Relaxed structures: amorphous Sb5Se48Te47

A learned potential made each cell by melting and quenching, and DFT then relaxed it at 0 K.

A cell of the glass, with its volume free (Sb4Se47Te46), relaxed in r2SCAN+rVV10:
97
Lattice="14.6956 0 0 0 14.6956 0 0 0 14.6956" pbc="T T T"
Te 3.784 4.582 0.074
Sb 0.14 6.763 0.129
Se 13.412 2.425 0.173
Te 7.844 0.475 0.724
Te 12.304 5.441 0.823
Te 4.504 13.611 0.86
Te 0.246 10.794 0.953
Se 4.613 2.547 1.058
Se 6.918 6.49 1.101
Te 10.849 7.785 1.316
Se 1.209 4.353 1.946
Te 7.128 10.565 2.055
Te 8.865 5.414 2.27
Te 10.099 12.707 2.305
Se 2.461 13.057 2.283
Te 13.468 14.526 2.438
Te 3.316 8.947 2.558
Se 1.241 0.376 2.738
Se 10.72 2.395 2.683
Se 0.039 7.796 2.68
Se 8.431 2.835 3.122
Se 5.74 9.007 3.466
Se 6.787 12.752 3.57
Te 1.657 6.008 3.758
Te 11.82 11.016 3.777
Te 5.391 4.016 4.016
Sb 14.07 2.826 4.323
Se 11.634 3.848 4.545
Te 12.307 7.234 4.614
Se 8.768 8.922 4.739
Se 2.39 10.074 4.735
Se 4.889 12.457 4.857
Te 5.119 1.462 4.996
Te 13.038 13.39 4.967
Se 2.658 1.204 5.633
Se 0.471 4.789 5.752
Se 13.42 9.149 5.958
Te 8.759 13.288 5.971
Te 6.7 5.281 6.212
Te 9.998 7.182 6.16
Sb 10.037 10.708 6.228
Se 13.937 1.119 6.275
Se 5.452 7.543 6.271
Te 1.243 8.398 6.29
Sb 10.893 1.591 6.351
Se 8.47 2.74 6.79
Te 1.498 12.498 7.003
Te 5.306 11.148 7.117
Se 3.75 7.292 7.859
Se 2.444 1.373 7.987
Se 10.025 14.279 8.027
Te 12.468 12.738 8.142
Te 13.782 6.488 8.296
Te 7.76 9.793 8.342
Se 12.16 2.773 8.35
Se 14.652 11.181 8.463
Se 2.846 13.821 8.744
Te 4.337 4.537 8.806
Te 5.872 13.044 9.113
Te 8.366 3.003 9.332
Te 0.264 4.226 9.267
Te 10.655 4.598 9.331
Te 7.268 6.387 9.801
Se 8.121 11.877 9.796
Te 4.658 1.929 9.941
Se 11.442 11.128 9.863
Se 9.123 8.148 10.064
Se 3.256 10.38 10.225
Se 2.336 5.384 10.26
Te 4.937 8.266 10.393
Se 13.085 7.63 10.603
Te 7.74 0.05 11.507
Te 0.231 0.722 11.451
Se 12.498 1.033 11.495
Te 1.321 9.343 11.575
Se 12.755 11.825 11.701
Se 6.287 2.172 11.997
Se 14.118 6.107 12.047
Se 6.294 9.631 12.175
Se 5.128 4.857 12.5
Te 2.3 12.179 12.555
Te 11.388 4.858 12.74
Se 11.59 13.693 12.703
Se 1.99 3.692 12.958
Te 7.339 6.177 13.176
Te 10.074 7.902 13.212
Se 2.865 8.065 13.3
Se 3.578 14.345 13.291
Te 9.035 3.624 13.586
Se 8.944 10.242 13.642
Se 7.278 13.379 13.648
Se 0.115 12.678 13.923
Se 13.794 9.091 14.087
Te 0.959 1.667 14.177
Te 4.673 9.55 14.26
Te 10.395 1.177 14.589
Te 10.942 11.557 14.618

A cell of the glass, with its volume free (Sb6Se48Te47), relaxed in r2SCAN+rVV10:
101
Lattice="14.9732 0 0 0 14.9732 0 0 0 14.9732" pbc="T T T"
Sb 8.838 9.311 0.021
Te 13.93 3.163 0.067
Se 10.84 5.948 0.105
Se 11.492 2.214 0.314
Se 1.909 0.886 0.547
Se 1.374 4.785 0.751
Te 13.612 5.813 1.046
Te 3.496 8.926 1.013
Te 4.431 11.733 1.027
Se 6.959 3.002 1.186
Se 9.892 11.393 1.183
Te 13.112 14.024 1.174
Te 0.245 9.264 1.461
Te 5.292 14.642 1.73
Te 12.295 8.796 1.778
Te 7.754 6.158 1.87
Te 7.679 12.741 2.044
Se 7.685 8.718 2.267
Te 1.123 14.314 2.39
Se 9.422 14.49 2.773
Te 2.03 3.59 2.904
Te 10.305 3.39 2.971
Se 12.688 12.344 3.091
Se 6.529 2.18 3.441
Sb 14.435 2.438 3.479
Se 3.617 8.442 3.489
Se 0.488 9.931 3.868
Te 3.998 11.587 3.932
Te 3.619 14.375 3.993
Te 5.307 6.287 4.061
Se 11.518 1.529 4.245
Se 11.988 8.228 4.205
Se 14.713 12.208 4.277
Te 13.395 4.925 4.438
Se 9.35 4.68 4.948
Te 0.863 6.237 4.888
Te 9.367 0.071 5.317
Te 6.849 3.953 5.289
Se 8.589 8.145 5.296
Se 11.763 10.255 5.438
Se 7.105 13.457 5.486
Se 0.584 1.325 5.614
Te 9.157 10.561 5.763
Se 5.865 10.035 6.274
Te 11.664 13.604 6.441
Te 3.936 6.445 6.488
Te 14.754 8.097 6.683
Te 3.989 11.811 7.03
Te 4.489 1.348 7.36
Se 10.983 6.464 7.394
Se 8.612 7.049 7.399
Se 2.201 3.742 7.685
Se 2.157 14.025 7.67
Te 14.828 2.455 7.789
Te 6.177 14.131 7.765
Te 5.731 8.082 7.872
Te 0.808 11.902 8.126
Te 11.707 0.876 8.298
Se 8.514 3.285 8.252
Se 13.421 12.835 8.652
Te 8.857 0.415 8.786
Te 12.54 10.158 8.878
Te 0.597 7.227 9.152
Se 11.503 7.597 9.365
Se 9.262 12.826 9.488
Te 13.429 5.359 9.568
Se 6.661 3.229 9.659
Sb 3.415 9.666 9.75
Te 2.766 4.872 9.904
Sb 2.761 1.073 9.979
Te 10.883 3.255 10.046
Se 5.519 11.088 10.382
Se 1.507 11.382 10.555
Se 4.519 14.245 10.719
Te 14.936 3.377 11.02
Te 8.945 6.179 10.976
Se 10.954 13.263 11.042
Se 3.927 3.011 11.336
Sb 7.221 9.382 11.357
Se 12.778 2.118 11.52
Se 5.532 7.328 11.458
Te 13.448 9.842 11.487
Te 6.541 0.636 11.606
Se 7.33 4.354 11.771
Se 0.915 0.158 11.959
Se 3.441 8.283 11.998
Se 9.528 1.265 12.321
Sb 11.815 6.65 12.751
Se 11.287 9.238 12.773
Se 10.255 12.556 13.149
Te 2.482 14.129 13.601
Se 6.873 10.452 13.7
Te 9.843 3.557 13.805
Se 14.301 7.011 13.833
Te 13.705 12.475 13.915
Se 6.602 14.171 13.866
Te 6.851 6.41 14.251
Te 9.057 14.677 14.296
Se 1.167 11.979 14.456
Se 5.021 3.166 14.863
Te 4.251 5.649 14.922

A cell of the glass, with its volume free (Sb4Se47Te46), relaxed in r2SCAN+rVV10:
97
Lattice="14.8854 0 0 0 14.8854 0 0 0 14.8854" pbc="T T T"
Se 12.383 7.525 0.023
Se 1.625 13.001 0.009
Sb 7.352 14.835 0.035
Te 2.88 2.738 0.064
Te 14.051 0.491 0.409
Se 10.464 12.585 0.524
Se 0.6 3.615 0.829
Se 3.831 13.131 0.87
Se 0.834 11.003 1.044
Se 3.422 6.274 1.057
Se 9.636 6.128 1.277
Te 0.956 6.126 1.546
Se 12.545 12.008 1.573
Se 6.523 2.133 1.901
Se 7.098 8.699 1.872
Se 6.732 13.252 1.981
Sb 7.193 6.022 2.084
Se 10.553 0.275 2.269
Te 9.665 8.766 2.473
Te 12.68 5.488 3.032
Te 14.462 0.462 3.101
Te 12.95 8.323 3.129
Se 3.296 13.403 3.16
Se 2.551 2.769 3.408
Se 11.223 2.19 3.523
Te 6.044 0.433 3.621
Te 2.683 10.868 3.63
Te 9.172 11.497 3.798
Te 12.67 13.255 3.777
Te 8.991 3.493 3.985
Te 1.872 5.327 4.337
Se 4.88 7.408 4.499
Te 4.732 3.046 4.701
Te 1.347 8.227 4.906
Te 6.495 11.037 4.928
Te 14.146 4.735 5.217
Sb 7.27 7.317 5.48
Se 7.805 2.103 5.636
Se 13.038 8.755 5.653
Te 1.655 14.103 5.941
Se 3.804 10.962 6.01
Se 10.467 11.469 6.011
Se 0.426 11.803 6.129
Te 10.621 8.911 6.429
Te 10.425 0.906 6.522
Sb 3.619 8.364 6.548
Te 10.893 5.526 6.63
Se 7.187 9.562 6.883
Se 3.735 2.508 7.007
Se 7.666 13.307 7.176
Se 12.692 14.742 7.238
Se 6.682 5.56 7.273
Se 5.626 14.467 7.25
Te 2.233 4.546 7.437
Te 14.324 1.76 7.763
Se 13.886 11.984 7.933
Se 9.146 14.675 8.482
Te 8.867 5.959 8.599
Te 1.865 14.707 8.674
Te 12.388 6.414 8.831
Se 1.242 7.463 8.898
Te 4.233 13.075 8.95
Se 7.161 2.485 9.664
Se 0.191 10.926 9.795
Te 3.46 6.675 10.01
Te 10.575 10.022 10.01
Se 14.016 2.541 10.173
Te 11.899 4.028 10.212
Te 11.573 12.532 10.471
Se 5.728 3.878 10.89
Te 6.535 6.354 10.896
Se 10.836 1.235 11.041
Te 14.665 8.123 10.985
Te 3.774 9.339 11.022
Se 6.265 9.725 11.243
Te 7.513 13.57 11.208
Se 13.959 12.165 11.484
Te 4.606 14.535 11.603
Te 8.45 1.589 11.734
Te 1.822 0.577 11.884
Se 2.458 2.987 12.436
Se 0.053 5.943 12.431
Te 9.829 9.117 12.502
Se 9.439 4.251 12.628
Te 12.48 5.685 13.018
Te 8.199 6.351 13.324
Te 10.924 14.142 13.322
Te 12.893 9.62 13.509
Se 7.388 12.567 13.529
Se 5.402 1.168 13.738
Te 3.384 7.64 13.672
Te 6.839 9.35 13.897
Se 0.562 9.481 14.173
Se 6.27 5.163 14.744
Se 4.39 9.703 14.728
Te 10.268 1.613 14.869
Se 12.656 2.602 14.85

A cell of the glass, with its volume free (Sb6Se48Te47), relaxed in r2SCAN+rVV10:
101
Lattice="14.9333 0 0 0 14.9333 0 0 0 14.9333" pbc="T T T"
Se 5.727 0.657 0.208
Te 12.727 13.086 0.172
Se 9.58 6.202 0.417
Te 14.206 9.941 0.588
Te 8.615 11.057 0.554
Se 1.879 10.927 0.67
Te 12.204 0.936 0.943
Se 11.475 9.196 0.86
Te 6.762 3.864 1.417
Se 3.895 5.449 1.399
Te 7.791 7.874 1.417
Se 2.105 1.926 1.797
Se 12.129 3.775 1.794
Se 8.909 2.515 1.934
Se 14.282 7.036 1.96
Te 2.652 14.488 2.28
Se 5.369 14.6 2.264
Te 2.962 7.522 2.511
Te 14.312 4.552 2.754
Te 4.9 9.491 2.84
Te 13.838 13.647 2.769
Te 8.932 14.184 2.793
Te 12.047 7.918 3.018
Se 1.711 10.845 3.056
Se 8.777 11.609 3.087
Sb 9.962 4.527 3.324
Se 14.317 11.219 3.473
Se 8.664 8.049 3.777
Te 5.909 2.857 4.247
Te 6.983 5.534 4.273
Te 3.221 3.518 4.466
Se 2.504 14.255 4.837
Se 12.398 5.682 5.028
Sb 0.832 1.355 5.319
Te 6.112 9.59 5.389
Te 6.077 13.742 5.517
Se 9.63 2.963 5.56
Se 0.371 7.743 5.634
Se 11.7 11.455 5.628
Te 8.863 14.005 5.599
Te 11.897 1.137 5.748
Se 1.95 9.471 5.834
Se 13.994 14.394 5.849
Se 9.98 10.115 6.423
Te 4.216 6.832 6.451
Se 3.134 4.504 6.827
Se 6.594 5.965 6.826
Te 10.956 6.734 6.784
Te 13.39 3.331 6.856
Te 4.652 11.392 6.872
Se 5.297 0.532 7.21
Se 9.377 4.609 7.203
Te 13.716 11.133 7.27
Te 13.74 8.4 7.638
Se 8.575 11.309 7.896
Te 1.757 1.667 7.966
Se 0.099 5.521 8.276
Te 2.95 9.363 8.312
Te 1.79 13.694 8.434
Se 8.005 7.946 8.979
Te 7.847 0.297 9.082
Te 13.792 1.988 9.285
Se 1.396 11.103 9.341
Se 12.226 12.948 9.472
Te 4.324 14.233 9.497
Se 7.521 2.644 9.93
Te 11.42 5.193 9.92
Se 11.311 2.636 10.064
Se 11.643 8.574 10.09
Te 8.913 10.004 10.257
Te 6.391 11.439 10.502
Te 0.304 4.629 10.585
Te 1.705 7.164 10.796
Sb 13.153 10.903 10.864
Se 5.339 6.574 11.048
Te 3.887 3.065 11.081
Sb 7.9 6.386 11.168
Se 11.975 14.555 11.231
Te 9.416 14.36 11.411
Te 4.546 9.578 11.499
Se 0.27 14.778 11.757
Se 6.287 2.351 11.902
Se 13.008 5.434 11.868
Te 3.738 13.667 12.529
Se 2.785 11.328 12.634
Sb 11.433 8.335 12.749
Se 8.561 8.44 12.666
Se 11.243 10.968 12.703
Se 9.109 1.339 13.007
Te 14.819 12.622 12.967
Se 14.392 8.996 13.129
Te 12.043 2.123 13.4
Se 3.317 3.858 13.353
Te 2.078 7.707 13.452
Sb 6.626 13.701 13.505
Se 14.581 3.094 13.603
Te 4.614 6.196 13.746
Te 1.14 1.111 14.017
Se 8.13 4.794 14.161
Se 9.183 13.472 14.789
Te 5.887 11.382 14.859

A cell of the glass, with its volume free (Sb4Se48Te47), relaxed in r2SCAN+rVV10:
99
Lattice="14.84 0 0 0 14.84 0 0 0 14.84" pbc="T T T"
Te 12.216 6.98 0.007
Te 9.197 10.559 0.324
Te 1.079 14.241 0.35
Te 4.153 4.261 0.539
Se 7.277 5.978 0.518
Te 6.704 13.671 0.56
Te 4.724 11.668 0.851
Te 2.871 8.499 1.001
Te 12.186 12.795 1.071
Te 13.399 1.557 1.221
Se 1.908 3.133 1.401
Se 14.407 6.573 1.422
Te 0.297 8.903 2.051
Te 10.757 1.984 2.165
Te 4.321 0.597 2.551
Te 11.272 4.627 2.863
Se 6.138 10.566 2.941
Se 0.907 13.136 2.906
Se 7.516 14.208 2.937
Te 7.656 5.135 3.051
Te 8.955 9.014 3.197
Te 11.659 8.083 3.253
Se 9.683 13.183 3.297
Se 2.614 2.332 3.497
Se 5.83 7.098 3.532
Se 1.842 5.635 3.814
Te 3.963 9.394 3.798
Te 4.351 4.936 3.858
Se 13.886 14.084 4.043
Se 13.499 4.184 4.051
Te 3.534 13.453 4.261
Te 9.454 11.214 4.859
Te 1.544 7.788 5.199
Te 13.14 11.156 5.298
Se 14.365 0.866 5.676
Se 5.766 13.205 5.728
Te 10.355 2.041 5.868
Te 12.514 8.504 5.851
Te 1.09 11.105 5.86
Se 7.687 4.366 5.963
Te 8.113 0.496 6.077
Se 13.276 5.117 6.209
Te 6.048 2.437 6.299
Se 9.142 7.124 6.322
Sb 6.535 6.784 6.665
Se 6.679 9.772 6.726
Se 3.14 7.316 7.149
Te 2.43 3.325 7.213
Te 2.737 0.614 7.585
Te 4.223 10.224 7.615
Se 10.33 13.118 7.714
Se 0.277 14.695 7.679
Se 4.813 12.781 7.835
Te 13.222 3.22 7.936
Te 12.64 12.089 8.27
Te 10.459 3.025 8.519
Te 1.175 11.035 8.622
Te 14.46 8.566 8.78
Se 9.954 9.11 8.813
Sb 9.472 6.406 8.884
Se 3.562 4.377 9.234
Se 12.679 6.399 9.159
Sb 7.5 10.192 9.235
Te 1.836 6.368 9.322
Se 6.881 6.465 9.298
Se 8.732 12.541 9.388
Se 6.027 0.337 9.656
Te 7.126 2.633 9.692
Se 12.064 0.611 10.045
Se 14.684 2.99 10.697
Te 3.747 0.66 10.795
Te 12.867 13.256 11.006
Se 0.642 13.56 10.999
Se 10.548 9.357 11.163
Te 4.56 11.569 11.352
Se 8.691 1.855 11.677
Se 11.135 3.963 11.749
Te 12.586 6.142 11.703
Te 13.733 9.309 11.715
Se 4.49 8.934 11.829
Te 0.603 5.098 11.944
Se 6.927 12.087 11.89
Se 9.879 7.266 11.982
Te 6.905 8.212 12.079
Sb 12.908 1.998 12.436
Se 1.317 9.671 12.5
Se 0.803 0.45 12.588
Se 3.853 3.453 12.99
Se 9.787 12.007 12.967
Se 4.543 1.169 13.216
Se 1.869 7.597 13.49
Se 3.456 12.554 13.456
Te 7.748 2.588 13.881
Se 12.472 9.376 14.126
Te 10.451 14.136 14.224
Se 9.029 4.82 14.321
Se 13.947 3.496 14.501
Se 14.295 12.352 14.552
Te 6.749 9.4 14.657

A cell of the glass, with its volume free (Sb6Se48Te47), relaxed in r2SCAN+rVV10:
101
Lattice="14.9841 0 0 0 14.9841 0 0 0 14.9841" pbc="T T T"
Se 11.55 10.173 0.07
Se 1.017 13.544 0.103
Sb 13.43 12.184 0.235
Te 4.898 13.638 0.464
Te 3.441 5.46 0.698
Se 10.097 5.504 0.731
Sb 0.378 0.952 1.021
Te 9.452 11.242 1.025
Te 4.733 9.892 1.217
Se 11.396 1.722 1.319
Te 7.732 4.838 1.576
Te 2.246 7.864 1.615
Se 6.361 11.987 1.778
Se 6.032 7.756 1.931
Se 3.224 0.931 2.223
Te 11.575 4.107 2.297
Te 0.404 3.887 2.523
Se 10.223 13.067 2.721
Se 13.635 11.72 2.865
Se 4.345 4.601 2.981
Se 14.085 7.612 3.234
Te 9.843 8.736 3.197
Te 0.978 10.691 3.441
Se 2.118 13.019 3.4
Te 13.554 14.795 3.54
Te 2.736 2.756 3.797
Se 7.967 5.514 4.027
Te 7.253 9.221 3.998
Se 4.03 9.949 4.041
Te 1.471 7.064 4.213
Te 13.67 2.591 4.29
Se 10.755 6.873 4.817
Te 4.964 12.172 4.901
Te 10.353 12.04 5.157
Te 0.737 14.22 5.23
Te 8.078 3.322 5.34
Te 12.862 8.195 5.508
Se 4.368 6.534 5.79
Se 7.282 11.442 5.8
Te 10.272 0.108 5.921
Te 10.617 3.031 6.301
Se 7.756 0.16 6.359
Te 14.593 5.505 6.549
Se 12.379 12.787 6.643
Te 5.685 8.365 6.903
Se 3.585 0.997 7.034
Se 5.155 2.743 6.973
Te 13.886 1.252 7.249
Te 14.356 11.239 7.206
Te 8.259 6.663 7.387
Te 1.008 3.261 7.504
Te 3.421 12.444 7.452
Te 3.748 4.841 7.936
Te 2.39 10.008 7.972
Se 10.435 5.357 8.226
Se 0.066 7.37 8.335
Te 6.994 13.596 8.284
Te 11.841 8.181 8.663
Se 6.92 5.645 9.295
Te 9.384 9.529 9.263
Se 13.238 10.303 9.293
Se 2.137 7.019 9.364
Se 4.729 9.139 9.396
Se 10.557 13.006 9.513
Se 13.765 14.827 9.454
Sb 3.93 0.686 9.632
Se 1.888 14.097 9.589
Se 6.364 10.673 9.787
Se 11.528 0.123 10.111
Te 2.812 3.305 10.351
Se 7.261 14.976 10.419
Se 9.325 2.783 10.539
Sb 9.21 5.414 10.703
Se 13.675 4.348 10.826
Sb 8.796 13.042 11.445
Te 4.795 6.513 11.658
Te 10.521 10.138 11.762
Se 4.869 3.972 11.872
Se 13.93 12.527 11.917
Se 0.044 1.28 12.012
Te 0.775 6.006 12.034
Te 14.729 10.158 12.185
Te 2.911 11.296 12.345
Te 11.812 4.699 12.431
Sb 1.32 13.842 12.375
Se 9.587 7.961 12.719
Te 5.088 12.942 12.723
Se 3.572 0.44 13.063
Te 9.013 2.661 13.11
Se 7.765 4.861 13.146
Se 10.321 14.431 13.06
Se 2.905 7.254 13.236
Se 6.969 1.258 13.734
Te 1.652 2.287 13.712
Se 5.957 9.598 13.718
Te 12.637 6.876 13.965
Se 14.798 5.61 14.415
Se 13.032 1.467 14.622
Te 7.905 8.238 14.708
Te 8.342 14.144 14.696
Se 14.881 10.055 14.779
